Relaxed surfaces of Pd4InAs (Pmc21)

Miller indices refer to the conventional cell with roughly a = 4.0 Å, b = 8.2 Å, c = 5.8 Å. A slab's termination, or an adsorbate's site, needn't be the most stable one. Unless it was free, the lattice is the bulk crystal's, which may come from another functional.

A (001) slab with O added as an adsorbate (8 As, 8 In, 1 O and 32 Pd atoms), relaxed in RPBE with the first 24 atoms held:
49
Lattice="-8.3973 0 0 -4.1987 -8.0728 0 0 0 25.9058" pbc="T T F"
Pd -6.298 -0.461 6.183
Pd -2.099 -0.461 6.183
As -6.298 -2.858 6.769
As -2.099 -2.858 6.769
In -8.397 -7.04 6.95
In -4.199 -7.04 6.95
Pd -10.497 -5.332 6.966
Pd -6.298 -5.332 6.966
Pd -8.397 -1.787 7.556
Pd -4.199 -1.787 7.556
Pd -8.397 -4.459 8.585
Pd -4.199 -4.459 8.585
Pd -10.497 -7.592 8.925
Pd -6.298 -7.592 8.925
Pd -6.298 -2.679 9.378
Pd -2.099 -2.679 9.378
As -10.497 -5.162 9.879
As -6.298 -5.162 9.879
In -8.397 -1.06 10.247
In -4.199 -1.06 10.247
Pd -8.397 -6.421 10.592
Pd -4.199 -6.421 10.592
Pd -8.397 -3.551 11.425
Pd -4.199 -3.551 11.425
Pd -6.306 -0.392 11.976
Pd -2.1 -0.402 12.009
Pd -10.494 -5.467 12.31
Pd -6.296 -5.327 12.437
As -6.294 -2.834 12.821
As -2.108 -2.881 12.924
In -8.373 -6.935 13.347
In -4.222 -6.945 13.344
Pd -8.379 -1.603 13.642
Pd -4.224 -1.582 13.64
Pd -8.78 -4.403 14.275
Pd -3.836 -4.392 14.26
Pd -10.49 -7.945 14.95
Pd -6.309 -7.906 14.952
Pd -6.256 -2.943 15.323
Pd -2.126 -2.518 15.536
Pd -4.26 -6.426 16.14
Pd -8.372 -6.457 16.206
As -10.494 -5.008 16.222
In -8.303 -1.086 16.458
In -4.301 -1.107 16.501
As -6.309 -5.084 16.855
Pd -8.427 -3.732 17.016
Pd -4.107 -3.733 17.137
O -5.796 -4.573 18.443

A (001) slab with O added as an adsorbate (8 As, 8 In, 1 O and 32 Pd atoms), relaxed in RPBE with the first 24 atoms held:
49
Lattice="-8.3973 0 0 -4.1987 -8.0728 0 0 0 25.9058" pbc="T T F"
Pd -8.397 -3.821 6.333
Pd -4.199 -3.821 6.333
As -10.497 -5.138 6.847
As -6.298 -5.138 6.847
In -8.397 -1.173 6.967
In -4.199 -1.173 6.967
Pd -8.397 -6.497 7.282
Pd -4.199 -6.497 7.282
Pd -6.298 -2.854 7.979
Pd -2.099 -2.854 7.979
Pd -10.497 -8.008 8.475
Pd -6.298 -8.008 8.475
Pd -8.397 -4.449 9.217
Pd -4.199 -4.449 9.217
Pd -8.397 -1.651 9.783
Pd -4.199 -1.651 9.783
In -8.397 -7.013 10.128
In -4.199 -7.013 10.128
As -6.298 -2.911 10.497
As -2.099 -2.911 10.497
Pd -10.497 -5.394 10.997
Pd -6.298 -5.394 10.997
Pd -6.298 -0.451 11.425
Pd -2.099 -0.451 11.425
Pd -8.408 -3.531 12.043
Pd -4.153 -3.508 12.038
Pd -8.459 -6.42 12.827
Pd -4.18 -6.436 12.762
In -8.473 -1.055 13.234
In -4.1 -1.02 13.272
As -6.305 -5.226 13.456
As -10.55 -5.189 13.583
Pd -6.266 -2.524 13.947
Pd -2.087 -2.794 14.189
Pd -10.573 -7.603 14.506
Pd -6.235 -7.532 14.552
Pd -4.445 -4.545 14.924
Pd -8.11 -4.411 14.925
Pd -4.151 -1.856 15.919
Pd -8.473 -1.697 15.928
Pd -10.44 -5.122 16.207
In -8.498 -7.062 16.302
As -6.365 -2.986 16.457
In -4.023 -6.954 16.59
Pd -6.432 -5.395 16.943
As -2.104 -2.74 16.897
Pd -6.246 -0.623 17.255
Pd -2.191 -0.328 17.364
O -5.382 -6.72 18.198

A (001) slab (8 As, 8 In and 32 Pd atoms), relaxed in RPBE with the first 24 atoms held:
48
Lattice="-8.3973 0 0 -4.1987 -8.0728 0 0 0 25.9058" pbc="T T F"
Pd -6.298 -0.461 6.183
Pd -2.099 -0.461 6.183
As -6.298 -2.858 6.769
As -2.099 -2.858 6.769
In -8.397 -7.04 6.95
In -4.199 -7.04 6.95
Pd -10.497 -5.332 6.966
Pd -6.298 -5.332 6.966
Pd -8.397 -1.787 7.556
Pd -4.199 -1.787 7.556
Pd -8.397 -4.459 8.585
Pd -4.199 -4.459 8.585
Pd -10.497 -7.592 8.925
Pd -6.298 -7.592 8.925
Pd -6.298 -2.679 9.378
Pd -2.099 -2.679 9.378
As -10.497 -5.162 9.879
As -6.298 -5.162 9.879
In -8.397 -1.06 10.247
In -4.199 -1.06 10.247
Pd -8.397 -6.421 10.592
Pd -4.199 -6.421 10.592
Pd -8.397 -3.551 11.425
Pd -4.199 -3.551 11.425
Pd -6.298 -0.395 11.997
Pd -2.099 -0.37 11.951
Pd -6.298 -5.487 12.301
Pd -10.497 -5.3 12.449
As -2.099 -2.796 12.791
As -6.298 -2.881 12.942
In -8.437 -6.928 13.354
In -4.159 -6.928 13.354
Pd -8.411 -1.588 13.637
Pd -4.185 -1.588 13.637
Pd -7.953 -4.395 14.276
Pd -4.643 -4.395 14.276
Pd -6.298 -7.942 14.906
Pd -10.497 -7.871 14.974
Pd -2.099 -3.086 15.261
Pd -6.298 -2.479 15.613
Pd -8.408 -6.452 16.185
Pd -4.188 -6.452 16.185
As -6.298 -4.965 16.3
In -8.556 -1.123 16.452
In -4.04 -1.123 16.452
As -10.497 -5.164 16.807
Pd -8.446 -3.759 17.064
Pd -4.15 -3.759 17.064

A (001) slab (8 As, 8 In and 32 Pd atoms), relaxed in RPBE with the first 24 atoms held:
48
Lattice="-8.3973 0 0 -4.1987 -8.0728 0 0 0 25.9058" pbc="T T F"
Pd -8.397 -3.821 6.333
Pd -4.199 -3.821 6.333
As -10.497 -5.138 6.847
As -6.298 -5.138 6.847
In -8.397 -1.173 6.967
In -4.199 -1.173 6.967
Pd -8.397 -6.497 7.282
Pd -4.199 -6.497 7.282
Pd -6.298 -2.854 7.979
Pd -2.099 -2.854 7.979
Pd -10.497 -8.008 8.475
Pd -6.298 -8.008 8.475
Pd -8.397 -4.449 9.217
Pd -4.199 -4.449 9.217
Pd -8.397 -1.651 9.783
Pd -4.199 -1.651 9.783
In -8.397 -7.013 10.128
In -4.199 -7.013 10.128
As -6.298 -2.911 10.497
As -2.099 -2.911 10.497
Pd -10.497 -5.394 10.997
Pd -6.298 -5.394 10.997
Pd -6.298 -0.451 11.425
Pd -2.099 -0.451 11.425
Pd -8.397 -3.51 11.998
Pd -4.199 -3.51 11.998
Pd -8.409 -6.468 12.767
Pd -4.186 -6.468 12.768
In -8.413 -1.063 13.256
In -4.182 -1.064 13.255
As -6.298 -5.256 13.555
As -10.496 -5.245 13.593
Pd -2.099 -2.685 14.142
Pd -6.298 -2.629 14.102
Pd -10.496 -7.624 14.523
Pd -6.297 -7.612 14.521
Pd -8.359 -4.464 14.763
Pd -4.236 -4.463 14.763
Pd -8.404 -1.834 15.942
Pd -4.191 -1.834 15.941
Pd -10.496 -5.303 16.347
Pd -6.297 -5.353 16.429
In -8.415 -7.033 16.548
In -4.18 -7.033 16.549
As -6.298 -2.887 16.695
As -2.099 -2.859 16.769
Pd -6.297 -0.486 17.269
Pd -2.099 -0.442 17.26

A (001) slab with CO added as an adsorbate (8 As, 1 C, 8 In, 1 O and 32 Pd atoms), relaxed in RPBE with the first 24 atoms held:
50
Lattice="-8.3973 0 0 -4.1987 -8.0728 0 0 0 25.9058" pbc="T T F"
Pd -8.397 -3.821 6.333
Pd -4.199 -3.821 6.333
As -10.497 -5.138 6.847
As -6.298 -5.138 6.847
In -8.397 -1.173 6.967
In -4.199 -1.173 6.967
Pd -8.397 -6.497 7.282
Pd -4.199 -6.497 7.282
Pd -6.298 -2.854 7.979
Pd -2.099 -2.854 7.979
Pd -10.497 -8.008 8.475
Pd -6.298 -8.008 8.475
Pd -8.397 -4.449 9.217
Pd -4.199 -4.449 9.217
Pd -8.397 -1.651 9.783
Pd -4.199 -1.651 9.783
In -8.397 -7.013 10.128
In -4.199 -7.013 10.128
As -6.298 -2.911 10.497
As -2.099 -2.911 10.497
Pd -10.497 -5.394 10.997
Pd -6.298 -5.394 10.997
Pd -6.298 -0.451 11.425
Pd -2.099 -0.451 11.425
Pd -8.378 -3.524 12.011
Pd -4.218 -3.524 12.011
Pd -8.349 -6.46 12.782
Pd -4.247 -6.46 12.782
In -8.336 -1.058 13.23
In -4.26 -1.058 13.23
As -10.497 -5.279 13.496
As -6.298 -5.262 13.648
Pd -2.099 -2.581 13.957
Pd -6.298 -2.759 14.176
Pd -10.497 -7.6 14.514
Pd -6.298 -7.687 14.594
Pd -8.55 -4.468 14.819
Pd -4.046 -4.468 14.819
Pd -8.409 -1.783 15.898
Pd -4.187 -1.783 15.898
Pd -6.298 -5.202 16.257
As -2.099 -2.988 16.481
In -8.277 -7.065 16.579
In -4.32 -7.065 16.581
Pd -10.497 -5.478 16.603
As -6.298 -2.78 16.807
Pd -6.298 -0.367 17.223
Pd -2.1 -0.656 17.564
C -2.104 -0.096 19.421
O -6.308 -7.914 20.547

A (001) slab with CO added as an adsorbate (8 As, 1 C, 8 In, 1 O and 32 Pd atoms), relaxed in RPBE with the first 24 atoms held:
50
Lattice="-8.3973 0 0 -4.1987 -8.0728 0 0 0 25.9058" pbc="T T F"
Pd -8.397 -3.821 6.333
Pd -4.199 -3.821 6.333
As -10.497 -5.138 6.847
As -6.298 -5.138 6.847
In -8.397 -1.173 6.967
In -4.199 -1.173 6.967
Pd -8.397 -6.497 7.282
Pd -4.199 -6.497 7.282
Pd -6.298 -2.854 7.979
Pd -2.099 -2.854 7.979
Pd -10.497 -8.008 8.475
Pd -6.298 -8.008 8.475
Pd -8.397 -4.449 9.217
Pd -4.199 -4.449 9.217
Pd -8.397 -1.651 9.783
Pd -4.199 -1.651 9.783
In -8.397 -7.013 10.128
In -4.199 -7.013 10.128
As -6.298 -2.911 10.497
As -2.099 -2.911 10.497
Pd -10.497 -5.394 10.997
Pd -6.298 -5.394 10.997
Pd -6.298 -0.451 11.425
Pd -2.099 -0.451 11.425
Pd -8.413 -3.515 12.059
Pd -4.183 -3.515 12.06
Pd -8.436 -6.399 12.806
Pd -4.16 -6.398 12.806
In -8.487 -1.035 13.245
In -4.11 -1.035 13.246
As -6.298 -5.156 13.444
As -10.497 -5.151 13.569
Pd -6.299 -2.491 14.036
Pd -2.1 -2.78 14.246
Pd -10.497 -7.602 14.433
Pd -6.299 -7.523 14.476
Pd -8.09 -4.469 14.997
Pd -4.508 -4.469 14.998
Pd -8.483 -1.736 15.959
Pd -4.115 -1.736 15.959
Pd -10.497 -5.096 16.224
In -8.499 -6.984 16.321
In -4.098 -6.984 16.32
As -6.299 -2.949 16.565
As -2.1 -2.7 16.96
Pd -6.299 -5.459 17.129
Pd -6.299 -0.515 17.197
Pd -2.1 -0.168 17.425
C -6.294 -6.651 18.776
O -6.289 -6.59 19.946

A (001) slab with CO added as an adsorbate (8 As, 1 C, 8 In, 1 O and 32 Pd atoms), relaxed in RPBE with the first 24 atoms held:
50
Lattice="-8.3973 0 0 -4.1987 -8.0728 0 0 0 25.9058" pbc="T T F"
Pd -6.298 -0.461 6.183
Pd -2.099 -0.461 6.183
As -6.298 -2.858 6.769
As -2.099 -2.858 6.769
In -8.397 -7.04 6.95
In -4.199 -7.04 6.95
Pd -10.497 -5.332 6.966
Pd -6.298 -5.332 6.966
Pd -8.397 -1.787 7.556
Pd -4.199 -1.787 7.556
Pd -8.397 -4.459 8.585
Pd -4.199 -4.459 8.585
Pd -10.497 -7.592 8.925
Pd -6.298 -7.592 8.925
Pd -6.298 -2.679 9.378
Pd -2.099 -2.679 9.378
As -10.497 -5.162 9.879
As -6.298 -5.162 9.879
In -8.397 -1.06 10.247
In -4.199 -1.06 10.247
Pd -8.397 -6.421 10.592
Pd -4.199 -6.421 10.592
Pd -8.397 -3.551 11.425
Pd -4.199 -3.551 11.425
Pd -2.102 -0.3 11.924
Pd -6.301 -0.312 11.989
Pd -6.283 -5.441 12.307
Pd -10.5 -5.269 12.47
As -2.103 -2.72 12.667
As -6.298 -2.86 12.933
In -8.431 -6.892 13.359
In -4.175 -6.874 13.378
Pd -8.388 -1.562 13.58
Pd -4.221 -1.57 13.587
Pd -7.91 -4.366 14.294
Pd -4.689 -4.345 14.39
Pd -6.298 -8.048 14.822
Pd -10.515 -7.704 15.043
Pd -2.129 -3.215 15.079
Pd -6.325 -2.398 15.636
Pd -8.221 -6.49 16.192
Pd -4.398 -6.463 16.226
As -6.336 -4.829 16.409
In -4.005 -1.157 16.384
In -8.617 -1.143 16.411
As -10.498 -5.376 16.452
Pd -8.581 -3.788 17.002
Pd -4.015 -3.754 17.207
C -4.061 -3.426 19.109
O -4.063 -3.266 20.253
